Relaxed surfaces of CHf2Mg2 (P-3m1)

Miller indices refer to the conventional cell with roughly a = 3.3 Å, c = 10.2 Å. A slab's termination, or an adsorbate's site, needn't be the most stable one. Unless it was free, the lattice is the bulk crystal's, which may come from another functional.

A (0001) slab (CHf2Mg2), relaxed in RPBE:
5
Lattice="3.3102 0 0 -1.6551 2.8667 0 0 0 22.7777" pbc="T T F"
Mg 0 1.911 7.48
Hf 1.655 0.956 10.13
C 0 0 11.389
Hf 0 1.911 12.648
Mg 1.655 0.956 15.298

A (0001) slab with H added as an adsorbate (C4HHf8Mg8), relaxed in RPBE with the first 12 atoms held:
21
Lattice="6.6203 0 0 -3.3102 5.7334 0 0 0 22.7777" pbc="T T F"
Mg 0 1.911 6.23
Mg 3.31 1.911 6.23
Mg -1.655 4.778 6.23
Mg 1.655 4.778 6.23
Hf 1.655 0.956 8.88
Hf 4.965 0.956 8.88
Hf 0 3.822 8.88
Hf 3.31 3.822 8.88
C 0 0 10.139
C 3.31 0 10.139
C -1.655 2.867 10.139
C 1.655 2.867 10.139
Hf 0.001 1.912 11.384
Hf 3.309 1.912 11.384
Hf 1.655 4.776 11.384
Hf -1.655 4.778 11.479
H -1.655 4.778 13.641
Mg 1.655 1.038 13.981
Mg 4.965 0.956 14.009
Mg 0.071 3.781 13.981
Mg 3.239 3.781 13.981

A (0001) slab with H added as an adsorbate (C4HHf8Mg8), relaxed in RPBE with the first 12 atoms held:
21
Lattice="6.6203 0 0 -3.3102 5.7334 0 0 0 22.7777" pbc="T T F"
Mg 0 1.911 6.23
Mg 3.31 1.911 6.23
Mg -1.655 4.778 6.23
Mg 1.655 4.778 6.23
Hf 1.655 0.956 8.88
Hf 4.965 0.956 8.88
Hf 0 3.822 8.88
Hf 3.31 3.822 8.88
C 0 0 10.139
C 3.31 0 10.139
C -1.655 2.867 10.139
C 1.655 2.867 10.139
Hf 0.001 1.912 11.406
Hf 3.309 1.912 11.406
Hf -1.655 4.778 11.37
Hf 1.655 4.776 11.406
Mg 1.654 0.951 14.035
Mg 4.964 0.955 14.005
Mg -0.005 3.823 14.035
Mg 3.311 3.822 14.035
H -1.657 4.777 14.8

A (0001) slab with N added as an adsorbate (C4Hf8Mg8N), relaxed in RPBE with the first 12 atoms held:
21
Lattice="6.6203 0 0 -3.3102 5.7334 0 0 0 22.7777" pbc="T T F"
Mg 0 1.911 6.23
Mg 3.31 1.911 6.23
Mg -1.655 4.778 6.23
Mg 1.655 4.778 6.23
Hf 1.655 0.956 8.88
Hf 4.965 0.956 8.88
Hf 0 3.822 8.88
Hf 3.31 3.822 8.88
C 0 0 10.139
C 3.31 0 10.139
C -1.655 2.867 10.139
C 1.655 2.867 10.139
Hf -0.001 1.911 11.376
Hf 3.311 1.911 11.376
Hf -1.655 4.777 11.376
Hf 1.655 4.778 11.429
Mg 1.655 0.956 13.803
Mg 4.965 0.879 14.144
Mg 0.067 3.861 14.144
Mg 3.244 3.861 14.144
N 1.655 0.956 15.742

A (0001) slab with N added as an adsorbate (C4Hf8Mg8N), relaxed in RPBE with the first 12 atoms held:
21
Lattice="6.6203 0 0 -3.3102 5.7334 0 0 0 22.7777" pbc="T T F"
Mg 0 1.911 6.23
Mg 3.31 1.911 6.23
Mg -1.655 4.778 6.23
Mg 1.655 4.778 6.23
Hf 1.655 0.956 8.88
Hf 4.965 0.956 8.88
Hf 0 3.822 8.88
Hf 3.31 3.822 8.88
C 0 0 10.139
C 3.31 0 10.139
C -1.655 2.867 10.139
C 1.655 2.867 10.139
Hf 3.31 1.911 11.347
Hf 0 1.863 11.448
Hf -1.696 4.802 11.448
Hf 1.696 4.802 11.448
N 0 0 12.938
Mg 1.647 0.951 14.038
Mg 4.973 0.951 14.038
Mg 3.31 3.831 14.038
Mg 0 3.822 14.089
